Relaxed crystal structures

As2TeSe2 (R-3m), relaxed in HSE06+D3:
{"group": "R-3m", "cell": {"a": 3.812, "c": 27.357}, "sites": [["As", "6c", 0, 0, 0.4025], ["Se", "6c", 0, 0, 0.213], ["Te", "3a", 0, 0, 0]]}

As2Te2Se (R-3m), relaxed in HSE06+D3:
{"group": "R-3m", "cell": {"a": 3.866, "c": 30.808}, "sites": [["As", "6c", 0, 0, 0.2798], ["Te", "6c", 0, 0, 0.4393], ["Se", "3a", 0, 0, 0]]}

As2Se2S (R-3m), relaxed in HSE06+D3:
{"group": "R-3m", "cell": {"a": 3.666, "c": 26.754}, "sites": [["As", "6c", 0, 0, 0.3935], ["Se", "6c", 0, 0, 0.2186], ["S", "3a", 0, 0, 0]]}

P2Te2S (R-3m), relaxed in HSE06+D3:
{"group": "R-3m", "cell": {"a": 3.694, "c": 27.119}, "sites": [["P", "6c", 0, 0, 0.3858], ["Te", "6c", 0, 0, 0.2237], ["S", "3a", 0, 0, 0]]}

As2Te3 (R-3m), relaxed in HSE06+D3:
{"group": "R-3m", "cell": {"a": 3.944, "c": 31.659}, "sites": [["As", "6c", 0, 0, 0.2754], ["Te", "6c", 0, 0, 0.4414], ["Te", "3a", 0, 0, 0]]}

Sb2TeSe2 (R-3m), relaxed in HSE06+D3:
{"group": "R-3m", "cell": {"a": 4.05, "c": 28.426}, "sites": [["Sb", "6c", 0, 0, 0.4048], ["Se", "6c", 0, 0, 0.2096], ["Te", "3a", 0, 0, 0]]}
